Relaxed point defects in SbInSe (C2/m)

Each is one defect in a periodic cell, named by the atoms that it adds and removes. Nearby atoms may have rearranged, and its site needn't be the most stable one. Unless it was free, the lattice is the bulk crystal's, which may come from another functional.

One Se vacancy (In16Sb16Se15), relaxed in r2SCAN+rVV10:
47
Lattice="-7.0387 -8.272 -0.6322 -7.0387 8.272 -0.6322 13.5384 0 -10.4967" pbc="T T T"
Sb 0.586 0.003 -10.821
Sb 4.173 -6.188 -10.525
Sb 4.175 -2.051 -10.457
Sb 4.17 6.195 -10.508
Sb 4.107 2.036 -10.441
Sb 7.651 -4.11 -10.166
Sb 7.662 -0.014 -10.142
Sb 7.702 4.122 -10.147
In -1.208 -2.161 -8.651
In -1.169 2.148 -8.688
In 2.474 -0.012 -8.352
In 2.284 -4.13 -8.307
In 2.277 4.109 -8.34
In 5.819 1.718 -7.899
In 9.395 0.013 -7.71
Se -2.423 0.008 -7.603
Se 1.099 -6.222 -7.163
Se 1.01 -2.069 -7.228
Se 1.018 2.057 -7.219
Se 1.123 6.232 -7.211
Se 4.561 -4.024 -6.998
Se 4.553 3.994 -6.96
In 5.494 -1.389 -6.844
Se -5.177 -4.142 -4.788
Se -5.194 0.003 -4.841
Se -5.214 4.147 -4.785
Se -1.661 6.268 -4.572
Se -1.663 -6.224 -4.525
Se -1.666 -2.039 -4.545
Se -1.668 2.04 -4.523
Se 1.874 -0.022 -4.193
In -10.024 0.028 -3.961
In -6.454 -2.051 -3.67
In -6.468 2.045 -3.682
In -2.901 -4.114 -3.411
In -2.979 -0.012 -3.355
In -2.938 4.131 -3.442
In 0.528 -2.058 -2.985
In 0.567 2.05 -3.047
Sb -8.242 -4.084 -1.649
Sb -8.239 -0.001 -1.58
Sb -8.22 4.114 -1.596
Sb -4.657 -2.039 -1.25
Sb -4.702 -6.181 -1.21
Sb -4.699 2.004 -1.244
Sb -4.572 6.202 -1.152
Sb -1.085 -0.018 -0.94
